Relaxed surfaces of Be3SiB2 (Pnma)

Miller indices refer to the conventional cell with roughly a = 13.2 Å, b = 3.3 Å, c = 4.7 Å. A slab's termination, or an adsorbate's site, needn't be the most stable one. Unless it was free, the lattice is the bulk crystal's, which may come from another functional.

A (011) slab (32 B, 48 Be and 16 Si atoms), relaxed in r2SCAN:
96
Lattice="5.748 0 0 0 13.3003 0 0 0 23.2604" pbc="T T F"
Si 2.435 2.424 6.897
Si 5.309 4.227 6.897
Be 2.324 9.058 6.995
Be 5.198 10.893 6.995
Be 5.294 7.455 7.061
Be 2.42 12.496 7.061
Be 5.309 0.783 7.182
Be 2.435 5.867 7.182
B 3.386 0.829 7.549
B 0.515 2.512 7.544
B 3.389 4.138 7.544
B 0.512 5.821 7.549
B 3.369 7.487 7.537
B 0.429 9.16 7.533
B 3.303 10.79 7.533
B 0.495 12.464 7.537
Si 4.262 9.136 8.148
Si 1.388 10.815 8.148
Be 1.504 0.733 8.222
Be 4.321 2.419 8.209
Be 1.447 4.232 8.209
Be 4.378 5.917 8.222
Be 1.44 7.474 8.175
Be 4.314 12.477 8.175
Be 3.375 0.789 9.638
Si 0.549 2.457 9.634
Si 3.423 4.193 9.634
Be 0.501 5.861 9.638
Be 3.343 7.38 9.555
Be 0.453 9.023 9.567
Be 3.327 10.928 9.567
Be 0.469 12.571 9.555
B 1.473 0.831 10.272
B 4.372 2.512 10.296
B 1.498 4.139 10.296
B 4.347 5.819 10.272
B 1.443 7.47 10.271
B 4.284 9.16 10.254
B 1.41 10.791 10.254
B 4.317 12.48 10.271
Si 2.36 9.101 10.905
Si 5.234 10.85 10.905
Be 5.337 0.707 10.981
Be 2.439 2.373 10.986
Be 5.313 4.278 10.986
Be 2.463 5.943 10.981
Be 5.292 7.446 10.95
Be 2.418 12.505 10.95
Be 1.46 0.795 12.31
Be 4.334 5.855 12.31
Be 1.415 7.357 12.28
Be 4.313 9.023 12.275
Be 1.439 10.928 12.275
Be 4.289 12.594 12.28
Si 4.392 2.451 12.355
Si 1.518 4.199 12.355
B 5.309 0.82 12.989
B 2.468 2.51 13.006
B 5.342 4.141 13.006
B 2.435 5.83 12.989
B 5.279 7.481 12.988
B 2.38 9.162 12.964
B 5.254 10.789 12.964
B 2.405 12.469 12.988
Be 3.377 7.44 13.622
Si 0.455 9.108 13.626
Si 3.329 10.843 13.626
Be 0.503 12.511 13.622
Be 3.409 0.73 13.705
Be 0.551 2.373 13.693
Be 3.425 4.277 13.693
Be 0.535 5.92 13.705
Be 5.248 7.383 15.038
Be 2.374 12.568 15.038
Be 5.312 0.824 15.086
Si 2.49 2.486 15.112
Si 5.364 4.165 15.112
Be 2.438 5.826 15.086
Be 2.431 9.069 15.051
Be 5.305 10.882 15.051
B 3.383 0.837 15.723
B 0.575 2.51 15.727
B 3.449 4.14 15.727
B 0.509 5.814 15.723
B 3.366 7.479 15.711
B 0.489 9.162 15.717
B 3.363 10.788 15.717
B 0.492 12.471 15.711
Be 1.444 7.433 16.078
Be 4.318 12.517 16.078
Be 1.458 0.804 16.199
Be 4.332 5.846 16.199
Be 4.429 2.408 16.266
Be 1.555 4.242 16.266
Si 4.318 9.074 16.364
Si 1.444 10.877 16.364

A (401) slab (32 B, 48 Be and 16 Si atoms), relaxed in r2SCAN:
96
Lattice="3.3086 0 0 0 23.03 0 0 0 23.4148" pbc="T T F"
Si 2.481 10.067 6.777
Si 0.827 7.066 6.941
Be 0.827 1.563 7.022
Be 2.481 21.563 7.031
Be 2.481 16.02 7.149
Be 0.827 18.654 7.112
Be 0.827 12.966 7.151
Be 2.481 4.309 7.257
B 2.481 8.113 7.463
B 2.481 13.929 7.534
B 2.481 2.399 7.581
B 0.827 5.256 7.648
B 0.827 10.991 7.597
B 0.827 16.84 7.598
B 2.481 19.713 7.616
B 0.827 22.558 7.611
Be 0.827 14.957 7.668
Be 2.481 12.009 8.106
Si 2.481 0.527 8.239
Be 0.827 3.355 8.187
Be 0.827 9.053 8.328
Be 2.481 17.781 8.275
Si 0.827 20.607 8.335
Be 2.481 6.175 8.385
Si 2.481 13.961 9.547
Be 2.481 2.469 9.559
Be 0.827 5.402 9.645
Be 0.827 16.809 9.586
Be 2.481 8.136 9.74
Si 0.827 10.981 9.666
Be 2.481 19.65 9.768
Be 0.827 22.478 9.781
B 2.481 0.516 10.311
B 2.481 6.266 10.341
B 0.827 9.104 10.327
B 2.481 11.979 10.309
B 2.481 17.76 10.348
B 0.827 3.379 10.36
B 0.827 14.821 10.398
B 0.827 20.638 10.351
Be 2.481 15.895 10.874
Be 0.827 18.748 10.879
Si 2.481 4.376 11.012
Be 0.827 7.216 11.001
Si 0.827 1.445 11.091
Be 2.481 9.99 11.089
Be 0.827 12.894 11.099
Be 2.481 21.546 11.075
Be 2.481 6.292 12.316
Be 0.827 9.196 12.326
Si 2.481 17.741 12.323
Be 0.827 20.67 12.339
Be 2.481 11.97 12.414
Si 0.827 14.81 12.403
Be 2.481 0.438 12.536
Be 0.827 3.291 12.541
B 2.481 4.365 13.017
B 0.827 1.426 13.067
B 0.827 7.207 13.105
B 2.481 10.082 13.088
B 0.827 12.92 13.074
B 2.481 15.807 13.054
B 0.827 18.67 13.103
B 2.481 21.578 13.064
Be 2.481 19.738 13.634
Be 0.827 22.566 13.647
Si 2.481 8.205 13.749
Be 0.827 11.05 13.675
Be 2.481 2.377 13.829
Be 2.481 13.784 13.77
Si 0.827 5.225 13.868
Be 0.827 16.717 13.855
Be 0.827 13.01 15.029
Be 0.827 1.405 15.14
Be 2.481 10.133 15.087
Si 2.481 21.609 15.08
Be 2.481 15.831 15.228
Si 0.827 18.659 15.176
Be 0.827 7.177 15.309
Be 2.481 4.229 15.747
B 2.481 2.346 15.816
B 2.481 8.195 15.817
B 2.481 13.93 15.767
B 0.827 16.787 15.834
B 2.481 19.657 15.804
B 0.827 22.503 15.798
B 0.827 5.257 15.881
B 0.827 11.072 15.952
Be 0.827 14.877 16.157
Be 2.481 0.532 16.302
Be 0.827 3.166 16.266
Be 2.481 6.22 16.264
Be 2.481 17.623 16.393
Be 0.827 20.653 16.384
Si 2.481 12.119 16.474
Si 0.827 9.119 16.638

A (100) slab (8 B, 12 Be and 4 Si atoms), relaxed in r2SCAN:
24
Lattice="3.3086 0 0 0 4.7003 0 0 0 25.4168" pbc="T T F"
Si 0.827 4.67 6.906
Be 0.827 2.425 7.009
B 2.481 3.548 6.955
B 0.827 1.192 8.545
Be 2.481 0.038 8.633
Be 2.481 2.325 8.59
Be 0.827 2.376 10.144
Be 0.827 4.647 10.071
B 2.481 3.529 10.204
Be 2.481 2.342 11.738
Si 2.481 4.66 11.826
B 0.827 1.152 11.897
B 2.481 3.502 13.519
Si 0.827 2.31 13.591
Be 0.827 4.692 13.679
B 0.827 1.179 15.213
Be 2.481 0.025 15.272
Be 2.481 2.296 15.346
Be 0.827 2.389 16.784
Be 0.827 4.675 16.827
B 2.481 3.542 16.872
Be 2.481 0.075 18.407
B 0.827 1.198 18.462
Si 2.481 2.32 18.511

A (301) slab (32 B, 48 Be and 16 Si atoms), relaxed in r2SCAN with the first 37 atoms held:
96
Lattice="3.3086 0 0 0 19.3838 0 0 0 27.0962" pbc="T T F"
Si 2.481 3.493 11.347
B 0.827 8.253 11.344
Si 2.481 13.101 11.268
Be 0.827 6.29 11.699
B 2.481 11.102 11.694
Be 0.827 16.005 11.722
B 0.827 13.912 12.14
Be 2.481 8.988 12.197
Be 2.481 18.77 12.282
B 2.481 16.816 12.542
Be 0.827 11.865 12.636
Be 0.827 2.2 12.661
Be 2.481 14.896 12.847
Be 2.481 5.231 12.872
B 0.827 0.281 12.966
Be 0.827 17.71 13.226
Be 0.827 8.108 13.31
B 2.481 3.184 13.367
Be 2.481 1.091 13.786
B 0.827 5.994 13.814
Be 2.481 10.806 13.808
Si 0.827 3.995 14.24
B 2.481 8.843 14.163
Si 0.827 13.603 14.161
Si 2.481 16.52 14.493
Si 2.481 6.913 14.572
B 0.827 11.672 14.569
Be 0.827 0.041 14.947
Be 0.827 9.709 14.924
B 2.481 14.521 14.919
Be 2.481 12.407 15.423
B 0.827 17.331 15.365
Be 2.481 2.805 15.507
B 2.481 0.851 15.767
Be 0.827 5.619 15.886
Be 0.827 15.284 15.861
Be 2.481 18.316 16.072
Be 0.827 1.186 7.005
B 0.827 18.575 7.425
Be 2.481 3.913 7.617
B 2.481 2.001 7.691
Si 0.827 6.711 7.696
Si 0.827 16.636 7.727
Si 2.481 9.713 7.911
Si 2.481 0.009 8.017
B 0.827 4.82 8.127
Be 0.827 2.852 8.378
B 2.481 7.678 8.357
Be 0.827 12.588 8.748
B 0.827 10.515 8.867
Be 2.481 5.617 8.986
Be 2.481 15.449 8.966
Be 0.827 8.493 9.326
B 2.481 13.424 9.301
Be 0.827 18.199 9.406
Be 2.481 11.451 9.477
Be 2.481 1.781 9.625
B 0.827 16.292 9.733
Be 0.827 14.346 9.925
Be 0.827 4.675 10.113
B 2.481 19.146 10.165
B 0.827 2.592 10.592
Be 2.481 7.38 10.594
Be 2.481 17.106 10.558
B 2.481 5.441 10.932
Si 0.827 10.193 10.92
Si 0.827 0.572 11.006
Be 2.481 8.6 16.082
B 0.827 3.692 16.185
Be 0.827 1.749 16.48
B 2.481 6.592 16.551
Be 0.827 11.356 16.585
B 0.827 9.382 16.883
Be 2.481 4.563 17.058
Be 2.481 14.202 17.054
Si 0.827 17.027 17.436
Si 0.827 7.394 17.51
B 2.481 12.205 17.511
Si 2.481 0.602 17.767
B 0.827 15.063 17.808
Si 2.481 10.093 17.863
Be 0.827 13.109 17.972
Be 0.827 3.405 18.21
B 2.481 17.929 18.186
Be 2.481 15.808 18.465
B 0.827 1.376 18.612
Be 0.827 18.841 18.91
B 2.481 4.236 19.031
Be 2.481 2.361 19.269
Be 2.481 6.114 19.328
Be 2.481 11.679 19.353
B 0.827 7.105 19.538
Be 0.827 4.968 19.597
B 2.481 9.957 19.843
Be 2.481 8.087 19.892
Be 0.827 9.256 20.063
